Relaxed structures from a DFT study of interstitial H in amorphous In-Ga-Zn oxide (In:Ga:Zn = 2:1:2)

They can include metastable forms and reference structures, such as a clean host or a free molecule. Learned potentials proposed many of the starting structures, and made any amorphous part.

A periodic cell (Ga14HIn28O91Zn28, charge +1), relaxed in r2SCAN:
162
Lattice="12.6937 0 0 0 12.6937 0 0 0 12.6937" pbc="T T T"
O 3.352 11.737 0.024
O 10.052 0.415 0.147
Zn 12.254 4.319 0.111
In 10.521 9.147 0.241
Zn 6.978 10.189 0.245
O 8.896 10.612 0.34
O 7.005 8.291 0.548
O 3.922 6.449 0.554
O 0.412 12.496 0.553
Ga 5.243 7.67 0.903
In 2.773 4.787 1.146
O 2.824 1.692 1.246
O 2.171 8.762 1.233
In 1.125 10.569 1.265
Ga 4.644 2.069 1.358
O 5.904 11.35 1.367
In 11.622 1.159 1.475
O 4.655 3.872 1.532
Ga 9.156 12.039 1.499
In 8.171 2.83 1.685
In 12.289 7.208 1.707
O 11.873 5.053 1.819
O 10.052 7.795 1.839
O 11.996 9.673 1.768
O 7.989 0.771 1.998
In 8.163 7.068 2.068
O 1.592 6.396 2.154
O 6.181 6.45 2.168
In 4.136 10.786 2.346
O 10.155 2.651 2.364
O 4.558 8.71 2.447
O 5.214 0.996 2.719
O 10.655 12.2 2.67
Ga 2.747 7.78 2.756
O 2.237 11.292 2.92
Ga 6.592 12.362 2.871
O 2.2 3.842 2.998
Ga 10.701 4.292 3.029
In 1.984 1.793 3.114
O 8.153 11.298 3.073
O 12.691 1.509 3.243
O 7.179 3.745 3.152
O 9.306 5.53 3.239
In 5.318 4.785 3.311
Zn 11.375 10.44 3.451
In 0.885 5.218 3.762
O 12.206 7.035 3.802
O 7.656 8.245 3.764
O 3.825 6.502 3.866
In 9.347 0.508 4.006
Zn 10.264 7.284 4.016
In 5.68 7.715 4.018
O 5.231 11.45 4.094
O 2.037 8.572 4.369
O 11.878 4.12 4.541
O 10.337 9.173 4.595
In 8.447 9.948 4.611
O 7.31 0.848 4.677
O 5.001 3.028 4.72
In 4.753 0.812 4.774
Zn 6.964 2.77 4.776
Zn 1.904 10.689 4.768
O 2.687 0.935 4.876
Zn 12.104 2.031 5.014
Zn 8.244 5.384 4.954
O 6.363 5.867 4.976
Zn 0.05 8.476 5.025
O 12.609 10.518 5.043
O 10.197 1.96 5.139
O 9.503 11.801 5.61
O 1.256 5.811 5.741
O 9.866 6.195 5.738
In 3.01 7.301 5.824
O 4.966 8.324 5.969
O 8.019 3.726 6.115
O 7.135 10.478 6.129
Zn 4.137 3.795 6.207
In 11.81 5.431 6.297
O 2.184 3.293 6.413
In 5.018 10.545 6.383
O 2.983 10.823 6.356
O 0.132 0.981 6.537
Ga 1.885 1.474 6.471
In 7.604 12.569 6.539
O 5.428 0.099 6.638
Ga 9.573 2.808 6.577
O 11.944 7.626 6.621
In 11.246 11.111 6.62
Zn 6.193 6.832 6.708
O 3.695 5.595 6.98
O 7.851 7.798 7.247
In 9.944 7.645 7.253
O 10.819 3.848 7.394
Ga 1.921 4.874 7.35
O 2.11 8.162 7.577
O 8.541 1.632 7.657
O 5.09 2.997 7.751
O 10.014 9.684 7.826
Zn 2.094 10.203 7.961
O 2.57 0.982 8.107
Zn 4.517 1.086 8.055
In 7.076 3.455 8.057
O 6.493 5.515 8.116
In 7.798 9.73 8.08
O 0.208 10.774 8.136
O 0.39 5.56 8.239
Zn 0.376 7.562 8.169
Zn 0.161 0.093 8.424
O 10.887 12.406 8.392
O 5.78 10.551 8.528
O 8.07 11.841 8.464
Ga 9.431 0.616 8.998
In 4.623 5.092 9.019
O 2.663 4.387 9.135
O 9.815 6.413 9.078
Zn 7.778 6.636 9.096
Zn 2.952 7.781 9.271
Zn 11.354 10.043 9.275
Zn 2.141 2.436 9.351
In 10.415 4.221 9.397
O 8.377 3.879 9.575
O 4.684 7.101 9.65
O 3.196 9.775 9.628
O 5.58 0.806 9.667
O 0.355 3.145 9.73
O 11.998 8.175 9.673
Ga 6.674 12.032 9.725
O 7.311 8.584 9.817
O 10.42 2.042 10.081
In 5.284 9.164 10.097
In 1.026 5.112 10.348
O 0.466 0.424 10.435
O 5.52 3.745 10.46
O 8.384 0.319 10.586
Ga 10.877 6.984 10.654
O 1.819 7.116 10.726
Ga 12.157 1.963 10.764
O 3.114 1.854 10.929
Ga 4.936 2.081 10.879
O 11.515 5.217 10.933
H 6.028 6.323 10.885
O 6.966 6.117 11.068
O 10.952 10.556 11.139
Zn 7.268 4.187 11.183
Zn 0.543 8.543 11.174
O 6.247 11.033 11.239
Zn 9.47 11.704 11.445
Zn 7.767 7.845 11.531
Zn 3.042 10.315 11.46
Zn 12.477 11.651 11.492
O 9.602 7.886 11.562
Zn 9.192 1.813 11.671
O 1.103 10.239 11.786
O 4.481 8.866 12.097
In 2.071 0.705 12.272
O 1.422 4.594 12.324
Zn 2.798 7.672 12.328
O 8.373 3.322 12.445
O 12.048 7.638 12.396
Zn 5.223 12.245 12.418
O 5.51 1.463 12.533
O 12.112 2.414 12.537

A periodic cell (Ga14HIn28O91Zn28, charge +1), relaxed in HSE06:
162
Lattice="12.6937 0 0 0 12.6937 0 0 0 12.6937" pbc="T T T"
O 3.356 11.738 0.004
Zn 12.265 4.308 0.109
O 10.058 0.425 0.159
In 10.525 9.148 0.234
Zn 6.986 10.203 0.257
O 8.908 10.622 0.354
O 7.001 8.299 0.544
O 0.43 12.49 0.545
O 3.927 6.451 0.579
Ga 5.243 7.68 0.908
In 2.758 4.812 1.161
O 2.178 8.754 1.229
O 2.843 1.65 1.3
In 1.133 10.552 1.258
Ga 4.648 2.076 1.383
O 5.902 11.36 1.383
In 11.63 1.161 1.472
Ga 9.169 12.049 1.508
O 4.615 3.875 1.57
In 8.207 2.82 1.682
In 12.272 7.21 1.706
O 11.857 5.081 1.795
O 10.037 7.815 1.827
O 11.998 9.682 1.756
O 8.017 0.776 2.022
In 8.159 7.1 2.081
O 1.577 6.409 2.166
O 6.194 6.459 2.166
O 10.185 2.693 2.328
O 4.562 8.715 2.45
In 4.155 10.781 2.373
O 5.261 1.031 2.741
O 10.655 12.208 2.68
Ga 2.745 7.781 2.755
O 2.25 11.241 2.911
Ga 6.602 12.376 2.879
O 2.137 3.859 2.974
Ga 10.705 4.325 3.014
In 1.975 1.83 3.133
O 7.194 3.739 3.123
O 8.155 11.304 3.083
O 0.004 1.497 3.232
O 9.307 5.557 3.236
In 5.352 4.79 3.3
Zn 11.367 10.424 3.447
In 0.874 5.245 3.772
O 12.192 7.047 3.79
O 7.625 8.262 3.762
O 3.828 6.507 3.862
In 9.347 0.467 4.031
Zn 10.26 7.293 4.034
In 5.665 7.708 4.015
O 5.235 11.473 4.092
O 2.037 8.553 4.378
O 11.87 4.144 4.532
O 10.299 9.184 4.597
In 8.416 9.949 4.611
O 7.329 0.84 4.691
Zn 6.974 2.76 4.745
O 5.017 3.039 4.721
In 4.753 0.82 4.772
Zn 1.894 10.66 4.767
O 2.7 0.973 4.873
Zn 8.251 5.379 4.946
Zn 12.101 2.02 4.999
O 6.368 5.871 4.965
Zn 0.059 8.451 5.04
O 10.198 1.943 5.122
O 12.59 10.491 5.051
O 9.488 11.778 5.625
O 1.244 5.822 5.74
O 9.864 6.194 5.749
In 3.016 7.301 5.826
O 4.96 8.326 5.956
O 8.034 3.713 6.095
O 7.119 10.473 6.136
Zn 4.157 3.807 6.214
In 11.803 5.423 6.301
O 2.206 3.319 6.4
In 5.013 10.547 6.403
O 2.988 10.802 6.351
O 0.16 1.031 6.544
Ga 1.91 1.507 6.48
In 7.592 12.558 6.541
O 5.43 0.101 6.627
Ga 9.582 2.789 6.563
O 11.921 7.609 6.628
In 11.21 11.043 6.619
Zn 6.187 6.836 6.701
O 3.695 5.61 6.981
Ga 1.931 4.882 7.349
In 9.927 7.625 7.265
O 7.843 7.804 7.258
O 10.8 3.852 7.392
O 8.544 1.626 7.642
O 2.102 8.149 7.577
O 5.127 3.014 7.753
O 9.995 9.657 7.836
In 7.1 3.483 8.021
Zn 2.081 10.189 7.955
O 2.62 1.024 8.096
Zn 4.558 1.104 8.059
O 6.486 5.518 8.111
In 7.784 9.73 8.084
O 0.183 10.763 8.119
O 0.395 5.542 8.232
Zn 0.368 7.538 8.164
O 10.853 12.39 8.345
Zn 0.106 0.092 8.387
O 5.774 10.538 8.532
O 8.043 11.839 8.461
Ga 9.425 0.613 8.982
In 4.63 5.086 9.028
O 2.672 4.396 9.132
O 9.799 6.408 9.078
Zn 7.758 6.652 9.096
Zn 2.954 7.778 9.273
Zn 11.347 10.024 9.279
Zn 2.15 2.431 9.371
In 10.397 4.22 9.392
O 8.368 3.863 9.563
O 4.687 7.093 9.644
O 3.205 9.766 9.621
O 5.574 0.803 9.697
O 11.993 8.159 9.673
Ga 6.669 12.031 9.736
O 0.376 3.149 9.75
O 7.303 8.594 9.824
O 10.43 2.049 10.065
In 5.281 9.153 10.095
In 1.034 5.104 10.347
O 0.435 0.42 10.391
O 5.486 3.752 10.489
O 8.41 0.306 10.571
Ga 10.868 6.977 10.646
O 1.817 7.108 10.724
Ga 12.164 1.962 10.758
Ga 4.922 2.083 10.899
O 11.507 5.214 10.907
H 6.04 6.319 10.882
O 3.102 1.846 10.962
O 6.975 6.115 11.059
O 10.971 10.559 11.143
Zn 7.256 4.178 11.172
Zn 0.531 8.522 11.18
O 6.252 11.039 11.246
Zn 7.774 7.839 11.535
O 9.609 7.899 11.549
Zn 3.046 10.306 11.456
Zn 12.517 11.644 11.473
Zn 9.494 11.709 11.463
Zn 9.2 1.81 11.652
O 1.113 10.216 11.791
O 4.483 8.852 12.083
In 2.093 0.703 12.316
O 1.43 4.615 12.326
Zn 2.809 7.655 12.326
O 8.342 3.289 12.44
O 12.035 7.637 12.408
Zn 5.224 12.247 12.428
O 12.127 2.402 12.533
O 5.49 1.471 12.552

A periodic cell (Ga14In28O91Zn28), relaxed in r2SCAN:
161
Lattice="12.6937 0 0 0 12.6937 0 0 0 12.6937" pbc="T T T"
O 3.304 11.801 0.007
Zn 12.252 4.345 0.113
Zn 6.931 10.107 0.121
O 10.059 0.372 0.166
In 10.443 9.1 0.199
O 3.945 6.443 0.438
O 8.851 10.589 0.364
O 7.018 8.196 0.454
O 0.405 12.538 0.576
Ga 5.278 7.62 0.894
O 2.803 1.735 1.216
In 2.788 4.834 1.181
O 2.235 8.855 1.274
In 1.11 10.622 1.277
Ga 4.623 2.096 1.384
O 5.895 11.292 1.37
In 11.604 1.173 1.478
Ga 9.133 12.017 1.521
O 4.65 3.897 1.576
In 8.135 2.814 1.691
In 12.255 7.254 1.724
O 11.986 9.675 1.749
O 11.852 5.086 1.824
O 10.053 7.805 1.855
O 7.959 0.754 2.013
In 8.159 7.069 2.033
O 1.581 6.451 2.135
O 6.184 6.421 2.187
O 10.138 2.668 2.334
O 4.595 8.676 2.445
In 4.123 10.735 2.354
O 5.18 0.996 2.737
O 10.626 12.21 2.697
Ga 2.752 7.805 2.77
O 2.241 11.334 2.931
Ga 6.544 12.325 2.866
O 2.159 3.857 2.998
Ga 10.662 4.308 3.018
In 1.973 1.794 3.093
O 8.138 11.311 3.12
O 12.68 1.517 3.235
O 7.165 3.704 3.185
O 9.269 5.54 3.263
In 5.313 4.775 3.383
Zn 11.368 10.452 3.435
In 0.844 5.242 3.734
O 3.805 6.515 3.838
O 12.193 7.038 3.824
O 7.684 8.236 3.757
In 9.292 0.511 4.033
Zn 10.23 7.26 4.031
In 5.708 7.696 4.043
O 5.224 11.439 4.085
O 1.996 8.583 4.357
O 11.844 4.128 4.516
O 10.361 9.156 4.579
In 8.473 9.937 4.625
O 7.269 0.858 4.749
In 4.784 0.862 4.827
O 4.976 3.091 4.772
Zn 1.886 10.683 4.758
O 2.711 1.091 4.911
Zn 6.95 2.802 4.867
Zn 12.048 2.054 4.99
Zn 8.206 5.404 5.038
O 6.335 5.892 5.041
O 12.592 10.541 5.045
O 10.135 1.994 5.135
Zn 12.663 8.507 5.052
O 9.504 11.808 5.635
O 1.246 5.683 5.762
O 9.849 6.201 5.768
In 2.975 7.317 5.786
O 4.944 8.332 5.95
O 7.99 3.746 6.203
O 7.184 10.372 6.182
In 11.838 5.42 6.301
O 2.987 10.828 6.314
Zn 4.297 3.835 6.425
In 5.03 10.491 6.357
O 0.106 1.02 6.478
Ga 1.86 1.489 6.51
Ga 9.541 2.835 6.608
O 11.935 7.587 6.644
In 11.267 11.178 6.645
In 7.582 12.51 6.578
O 5.401 12.634 6.619
O 3.742 5.667 6.86
Zn 5.951 6.776 6.888
O 2.332 3.218 7.012
In 9.923 7.624 7.299
O 10.891 3.817 7.362
O 5.175 2.55 7.549
Ga 2.077 5.004 7.461
O 2.061 8.205 7.522
O 7.797 7.621 7.557
O 8.564 1.616 7.697
O 10.019 9.673 7.81
Zn 2.103 10.252 7.923
O 2.422 0.768 8.138
Zn 4.403 0.809 8.074
O 6.316 5.288 8.072
O 0.212 10.764 8.131
In 6.957 3.265 8.202
Zn 0.362 7.588 8.199
In 7.799 9.656 8.173
O 0.524 5.607 8.332
O 10.973 12.422 8.438
Zn 0.331 0.06 8.477
O 5.782 10.585 8.513
O 8.114 11.818 8.489
Ga 9.477 0.595 9.002
Zn 7.923 6.1 8.995
O 9.979 6.351 9.058
Zn 2.322 2.596 9.176
O 4.775 7.447 9.195
Zn 2.936 7.904 9.222
O 2.958 4.655 9.321
Zn 11.343 10.057 9.275
O 8.465 4.036 9.447
In 10.563 4.202 9.376
O 3.162 9.888 9.608
O 5.549 0.72 9.655
O 0.507 3.179 9.73
In 4.931 5.436 9.659
O 11.993 8.197 9.708
Ga 6.694 11.995 9.726
O 10.498 2.082 10.078
In 5.305 9.28 10.13
O 7.426 9.113 10.158
O 5.766 3.553 10.325
In 1.161 5.158 10.403
O 0.487 0.419 10.512
O 8.432 0.36 10.586
Ga 12.254 2.018 10.743
Ga 10.914 6.951 10.693
O 1.903 7.212 10.739
O 3.14 1.912 10.844
O 6.836 6.027 10.759
Ga 4.969 2.013 10.857
O 11.604 5.199 10.96
Zn 7.429 4.254 11.193
Zn 0.551 8.577 11.184
O 10.907 10.538 11.15
Zn 7.693 7.627 11.322
O 6.182 11.168 11.298
Zn 3.002 10.416 11.419
Zn 9.389 11.659 11.453
O 9.547 7.667 11.643
Zn 12.398 11.676 11.561
Zn 9.307 1.805 11.694
O 1.071 10.278 11.81
O 4.484 8.924 12.09
In 2.054 0.77 12.211
O 1.438 4.607 12.373
O 12.048 7.658 12.394
Zn 2.82 7.793 12.37
O 12.099 2.436 12.526
O 8.43 3.299 12.45
Zn 5.189 12.291 12.502
O 5.5 1.505 12.563

A periodic cell (Ga14HIn28O91Zn28, net moment 1 μB), relaxed in r2SCAN:
162
Lattice="12.6937 0 0 0 12.6937 0 0 0 12.6937" pbc="T T T"
Zn 12.167 4.395 0.075
O 10.017 0.359 0.176
In 10.448 9.157 0.207
Zn 6.869 9.947 0.285
O 3.829 6.37 0.436
O 6.98 8.043 0.389
O 8.797 10.571 0.425
Ga 5.586 6.711 0.46
O 0.404 12.593 0.601
O 2.79 1.772 1.193
In 2.727 4.697 1.166
In 1.12 10.638 1.228
O 1.929 8.696 1.251
Ga 4.633 2.035 1.354
O 5.904 11.282 1.377
In 11.562 1.204 1.451
O 4.66 3.849 1.56
In 12.438 7.346 1.638
Ga 9.112 12.019 1.553
O 11.952 9.766 1.717
In 8.108 2.845 1.762
O 11.862 5.154 1.786
O 10.063 7.792 1.783
In 8.173 7.076 2.025
O 7.946 0.77 2.06
O 6.261 6.195 2.113
O 1.644 6.343 2.133
O 10.133 2.715 2.309
In 4.159 10.752 2.413
O 4.395 8.729 2.589
Ga 2.76 7.767 2.732
O 10.603 12.249 2.715
O 5.135 0.966 2.753
Ga 10.665 4.364 2.949
O 2.254 11.372 2.861
Ga 6.545 12.343 2.881
O 2.169 3.789 3.039
In 1.978 1.72 3.089
O 12.671 1.557 3.163
O 9.24 5.542 3.205
O 8.136 11.333 3.181
O 7.146 3.666 3.296
In 5.257 4.691 3.433
Zn 11.337 10.474 3.433
O 7.562 8.31 3.619
In 0.847 5.223 3.716
O 12.254 7.091 3.723
O 3.818 6.422 3.829
Zn 10.313 7.23 3.898
In 5.634 7.675 3.941
In 9.262 0.514 4.067
O 5.253 11.456 4.123
O 1.977 8.537 4.338
O 11.821 4.165 4.472
O 10.325 9.104 4.532
In 8.455 9.889 4.628
Zn 1.897 10.636 4.663
O 7.244 0.863 4.814
Zn 11.958 2.154 4.842
O 4.952 3.023 4.847
In 4.761 0.818 4.869
O 2.679 1.057 4.939
Zn 6.933 2.794 4.984
Zn 8.209 5.42 5.007
O 6.332 5.89 4.988
Zn 12.689 8.538 5.004
O 12.61 10.591 4.973
O 10.05 2.088 5.108
O 1.234 5.635 5.746
O 9.899 6.177 5.665
O 9.604 11.889 5.692
In 2.972 7.27 5.759
O 4.926 8.305 5.912
O 12.68 0.947 6.235
O 7.196 10.43 6.158
O 3.023 10.844 6.192
O 7.941 3.81 6.302
In 11.832 5.413 6.31
In 5.053 10.464 6.299
Ga 1.739 1.422 6.501
Zn 4.203 3.727 6.472
In 11.564 11.718 6.535
Ga 9.5 2.861 6.636
O 11.973 7.591 6.555
In 7.612 12.517 6.621
O 5.388 12.615 6.688
O 3.724 5.591 6.839
Zn 5.918 6.73 6.794
O 2.226 3.153 7.038
O 7.81 7.679 7.14
In 9.956 7.735 7.068
O 10.846 3.844 7.392
Ga 2.035 4.986 7.45
O 2.037 8.195 7.446
O 5.155 2.58 7.691
O 8.558 1.648 7.752
Zn 2.121 10.228 7.761
O 9.903 9.635 7.875
O 0.257 10.83 8.025
O 2.335 0.723 8.134
Zn 4.378 0.797 8.116
Zn 0.327 7.636 8.15
In 7.799 9.589 8.125
O 6.328 5.464 8.237
In 6.941 3.409 8.287
O 0.49 5.643 8.304
O 8.141 11.796 8.513
O 5.873 10.476 8.559
O 11.029 12.435 8.552
Zn 7.916 6.491 8.808
Zn 0.605 12.554 8.81
O 9.956 6.475 8.931
Ga 9.492 0.611 9.04
Zn 2.273 2.626 9.186
O 4.569 7.373 9.215
Zn 2.787 7.97 9.234
Zn 11.24 10.204 9.17
O 2.88 4.639 9.308
In 10.446 4.314 9.38
O 3.109 9.95 9.44
O 8.372 4.255 9.591
O 12.02 8.337 9.64
O 5.437 0.556 9.748
O 0.465 3.213 9.724
In 4.805 5.413 9.725
Ga 6.729 11.958 9.74
O 7.265 8.266 9.793
O 10.419 2.153 10.059
In 5.295 9.137 10.08
O 5.781 3.54 10.332
In 1.095 5.205 10.397
O 8.393 0.387 10.594
O 0.465 0.49 10.634
Ga 10.906 7.096 10.551
Ga 12.176 2.085 10.722
O 3.142 1.939 10.808
O 1.847 7.229 10.777
Ga 4.977 1.985 10.854
O 11.54 5.323 10.903
O 10.853 10.614 11.129
Zn 0.545 8.65 11.165
Zn 7.358 4.379 11.308
Zn 2.974 10.482 11.259
O 6.406 10.96 11.275
Zn 7.781 7.312 11.383
O 9.541 7.972 11.4
O 6.178 5.985 11.492
Zn 9.285 11.658 11.499
Zn 9.286 1.833 11.72
Zn 12.297 11.732 11.661
O 1.05 10.371 11.762
O 4.313 9.088 11.911
H 8.498 5.831 11.952
In 2.077 0.78 12.196
O 1.371 4.536 12.343
O 11.999 7.727 12.338
Zn 2.887 7.862 12.392
Zn 5.252 12.145 12.383
O 5.482 1.401 12.54
O 11.872 2.507 12.481
O 8.283 3.233 12.492
O 3.337 11.836 12.586

A periodic cell (Ga14HIn28O91Zn28, net moment 1 μB), relaxed in HSE06:
162
Lattice="12.6937 0 0 0 12.6937 0 0 0 12.6937" pbc="T T T"
Zn 12.218 4.38 0.095
O 10.052 0.333 0.178
In 10.462 9.136 0.216
O 3.951 6.309 0.316
Zn 6.829 10.04 0.293
O 8.803 10.57 0.419
Ga 5.699 6.611 0.513
O 6.897 8.165 0.518
O 0.412 12.584 0.608
In 2.761 4.742 1.122
O 2.821 1.756 1.216
O 1.933 8.663 1.249
In 1.135 10.611 1.223
In 11.574 1.194 1.444
Ga 4.648 2.079 1.36
O 5.881 11.354 1.397
Ga 9.131 12.005 1.545
O 4.662 3.886 1.587
In 12.523 7.38 1.635
O 11.971 9.765 1.714
O 11.904 5.205 1.764
O 10.023 7.847 1.821
In 8.153 2.788 1.871
O 7.949 0.755 1.974
O 1.711 6.351 2.142
In 8.138 7.164 2.054
O 10.177 2.81 2.205
O 6.233 6.274 2.251
In 4.179 10.757 2.427
O 4.366 8.747 2.643
O 10.614 12.251 2.712
O 5.198 1.03 2.753
Ga 2.748 7.802 2.793
O 2.265 11.308 2.848
Ga 10.704 4.431 2.92
Ga 6.566 12.383 2.899
O 2.174 3.832 2.999
O 12.674 1.608 3.125
In 1.97 1.79 3.08
O 9.253 5.566 3.159
O 8.15 11.353 3.184
O 7.142 3.711 3.28
Zn 11.351 10.452 3.434
In 5.244 4.723 3.452
In 0.883 5.252 3.72
O 12.274 7.117 3.699
O 7.541 8.335 3.692
O 3.809 6.428 3.92
Zn 10.324 7.289 3.864
In 5.614 7.692 3.95
In 9.308 0.423 4.112
O 5.249 11.488 4.125
O 1.992 8.534 4.402
O 11.836 4.204 4.45
O 10.303 9.146 4.549
In 8.434 9.911 4.651
Zn 1.906 10.645 4.678
In 4.701 0.797 4.817
O 7.283 0.842 4.751
Zn 11.962 2.17 4.813
O 4.942 3.006 4.811
O 2.638 0.993 4.881
Zn 6.91 2.753 4.92
Zn 8.23 5.387 4.912
O 10.045 2.096 5.011
O 6.356 5.893 4.982
Zn 0.022 8.529 5.022
O 12.617 10.583 4.984
O 9.871 6.229 5.644
O 1.215 5.724 5.732
O 9.597 11.866 5.744
In 3.002 7.263 5.828
O 4.937 8.319 5.948
O 12.645 0.918 6.202
O 7.955 3.774 6.215
O 7.166 10.488 6.165
O 3.025 10.844 6.229
Zn 4.058 3.695 6.34
In 11.779 5.448 6.262
In 5.043 10.502 6.346
Ga 1.697 1.412 6.437
In 11.568 11.686 6.535
Ga 9.517 2.832 6.563
O 11.945 7.611 6.562
In 7.582 12.557 6.606
O 5.375 0.034 6.67
O 2.109 3.197 6.661
Zn 6.136 6.837 6.691
O 3.655 5.548 6.986
In 9.944 7.758 7.076
O 7.83 7.806 7.154
O 10.802 3.863 7.342
Ga 1.875 4.899 7.385
O 2.05 8.151 7.51
O 8.567 1.638 7.68
O 5.07 2.822 7.765
Zn 2.109 10.191 7.79
O 9.898 9.64 7.917
O 2.298 0.855 8.12
Zn 4.391 0.953 8.086
In 6.994 3.457 8.145
Zn 0.315 7.592 8.148
In 7.806 9.691 8.141
O 0.257 10.836 8.05
O 6.435 5.527 8.159
O 0.362 5.598 8.26
O 8.093 11.851 8.51
O 11.031 12.471 8.516
O 5.841 10.516 8.559
Zn 0.503 12.61 8.782
Zn 7.86 6.663 8.876
Ga 9.483 0.623 9.007
O 9.857 6.458 8.951
In 4.582 5.232 9.108
O 2.662 4.477 9.189
Zn 11.269 10.159 9.191
Zn 2.142 2.532 9.284
In 10.412 4.305 9.329
Zn 2.811 7.917 9.291
O 3.138 9.9 9.441
O 4.563 7.227 9.481
O 8.352 4.035 9.603
O 5.471 0.7 9.704
O 0.364 3.214 9.719
O 12.007 8.283 9.651
Ga 6.68 12.02 9.738
O 7.235 8.367 9.801
O 10.407 2.141 10.029
In 5.247 9.143 10.054
O 5.554 3.706 10.344
In 1.02 5.196 10.38
O 8.418 0.386 10.589
O 0.452 0.502 10.639
Ga 10.86 7.077 10.551
Ga 12.135 2.067 10.733
Ga 4.915 2.072 10.849
O 1.814 7.176 10.795
O 3.098 1.912 10.856
O 11.476 5.3 10.885
Zn 7.202 4.3 11.141
O 10.867 10.606 11.125
Zn 0.535 8.608 11.188
Zn 2.968 10.484 11.261
O 6.383 11.053 11.279
Zn 7.736 7.584 11.494
O 9.561 7.924 11.471
Zn 9.28 11.618 11.482
Zn 9.362 1.744 11.691
Zn 12.319 11.713 11.657
O 1.057 10.343 11.768
O 4.306 9.138 11.893
O 6.957 5.893 12.062
In 2.069 0.766 12.241
O 1.395 4.512 12.313
O 12.007 7.705 12.375
Zn 2.975 7.825 12.386
Zn 5.249 12.237 12.403
O 5.51 1.51 12.519
O 11.79 2.519 12.473
O 8.461 3.318 12.512
H 9.164 3.977 12.579
O 3.35 11.865 12.555

A periodic cell (Ga14HIn28O91Zn28, charge -1), relaxed in r2SCAN:
162
Lattice="12.6937 0 0 0 12.6937 0 0 0 12.6937" pbc="T T T"
Zn 12.161 4.358 0.07
O 10.019 0.324 0.241
O 3.822 6.395 0.234
H 8.306 6.123 0.306
In 10.514 9.169 0.264
Ga 5.604 6.567 0.364
Zn 6.929 9.965 0.498
O 8.812 10.539 0.553
O 0.391 12.617 0.601
In 2.729 4.805 1.123
O 2.825 1.84 1.218
In 1.147 10.69 1.197
Ga 4.672 2.107 1.338
O 2.37 8.997 1.277
O 4.693 3.94 1.447
O 5.896 11.329 1.449
In 11.58 1.214 1.481
Ga 9.117 12.034 1.642
In 12.326 7.283 1.711
O 11.904 5.138 1.791
O 12.03 9.8 1.776
In 8.158 2.887 1.851
O 10.166 7.822 1.912
In 8.345 6.795 1.983
O 7.974 0.805 2.148
O 6.221 6.312 2.083
O 1.667 6.542 2.094
O 10.201 2.743 2.311
In 4.086 10.826 2.388
O 5.128 1.045 2.764
Ga 2.833 7.9 2.799
O 4.486 8.869 2.809
O 10.601 12.287 2.798
O 2.21 11.503 2.859
Ga 6.514 12.431 2.949
O 2.19 3.918 2.98
Ga 10.786 4.338 3.025
O 0.067 1.639 3.125
In 2.077 1.838 3.134
O 9.34 5.472 3.311
O 8.092 11.358 3.252
O 7.123 3.659 3.369
In 5.258 4.737 3.365
O 7.714 8.234 3.501
Zn 11.377 10.536 3.478
In 0.972 5.363 3.76
O 3.828 6.478 3.82
O 12.289 7.1 3.816
In 5.757 7.657 3.906
Zn 10.332 7.3 3.985
O 5.18 11.563 4.128
In 9.216 0.528 4.159
O 1.988 8.6 4.402
O 11.964 4.21 4.52
O 4.711 3.128 4.621
O 10.37 9.175 4.602
In 8.46 9.853 4.628
Zn 1.84 10.785 4.631
Zn 12.018 2.178 4.8
O 7.158 0.904 4.871
In 4.782 0.953 5.004
O 2.677 1.07 4.972
O 6.389 5.895 4.975
O 12.604 10.675 5.03
O 10.11 2.126 5.067
Zn 8.292 5.457 5.08
Zn 0.004 8.615 5.058
Zn 6.788 2.917 5.171
O 9.999 6.256 5.718
O 1.344 5.775 5.786
In 3.033 7.338 5.803
O 9.571 11.95 5.785
O 4.985 8.305 5.885
In 5.017 10.448 6.005
O 7.16 10.415 6.139
O 2.988 10.818 6.146
O 12.679 1.031 6.23
O 8.127 3.895 6.285
Zn 4.261 3.795 6.382
In 11.923 5.48 6.356
Ga 1.728 1.534 6.505
Ga 9.614 2.872 6.629
O 12.068 7.674 6.65
In 11.564 11.847 6.631
In 7.503 12.541 6.667
Zn 5.98 6.722 6.798
O 5.271 12.479 6.77
O 2.307 3.264 6.937
O 3.824 5.658 6.882
O 5.681 2.591 6.961
O 7.843 7.654 7.11
In 10.02 7.772 7.154
O 10.941 3.868 7.411
Ga 2.13 5.044 7.482
Zn 2.018 10.165 7.649
O 8.618 1.687 7.749
O 2.211 8.22 7.693
O 9.828 9.64 7.946
O 0.201 10.848 8.027
O 2.337 0.913 8.125
In 7.732 9.552 8.105
In 7.074 3.404 8.221
O 6.399 5.428 8.215
O 0.554 5.665 8.306
Zn 0.418 7.669 8.261
Zn 4.048 12.507 8.331
O 8.043 11.83 8.526
O 10.899 12.341 8.64
Zn 7.974 6.447 8.836
O 5.886 10.351 8.824
O 10.02 6.46 8.95
Zn 1.101 12.309 8.987
Ga 9.412 0.581 9.067
Zn 2.278 2.635 9.199
Zn 11.176 10.296 9.195
O 2.807 11.21 9.173
O 2.934 4.625 9.318
O 4.785 7.362 9.294
In 10.495 4.3 9.402
Zn 3.025 7.982 9.457
O 8.417 4.271 9.637
O 5.346 0.435 9.723
O 0.46 3.228 9.718
In 4.897 5.369 9.71
O 11.993 8.386 9.673
O 7.507 8.151 9.812
Ga 6.677 11.87 9.805
O 10.416 2.139 10.069
O 5.781 3.379 10.118
In 1.105 5.197 10.407
In 5.657 8.953 10.434
O 0.504 0.476 10.643
Ga 10.912 7.112 10.572
O 8.367 0.373 10.654
Ga 12.187 2.04 10.674
Ga 4.938 1.891 10.781
O 3.114 1.95 10.842
O 1.778 7.202 10.752
O 11.564 5.338 10.933
Zn 2.872 10.815 11.037
O 3.7 9.103 11.089
Zn 0.553 8.681 11.163
O 10.812 10.614 11.212
Zn 7.315 4.121 11.284
O 6.443 10.951 11.424
O 6.302 5.775 11.489
Zn 7.845 7.245 11.538
O 9.609 7.877 11.574
Zn 9.231 11.638 11.576
O 1.03 10.419 11.724
Zn 12.257 11.767 11.653
Zn 9.347 1.806 11.769
In 2.059 0.842 12.264
O 1.367 4.499 12.343
O 11.864 2.472 12.449
O 12.101 7.776 12.42
Zn 2.844 7.943 12.397
Zn 5.271 12.182 12.448
O 5.486 1.437 12.505
O 6.369 8.25 12.55
O 8.315 3.18 12.554
O 3.342 11.867 12.615
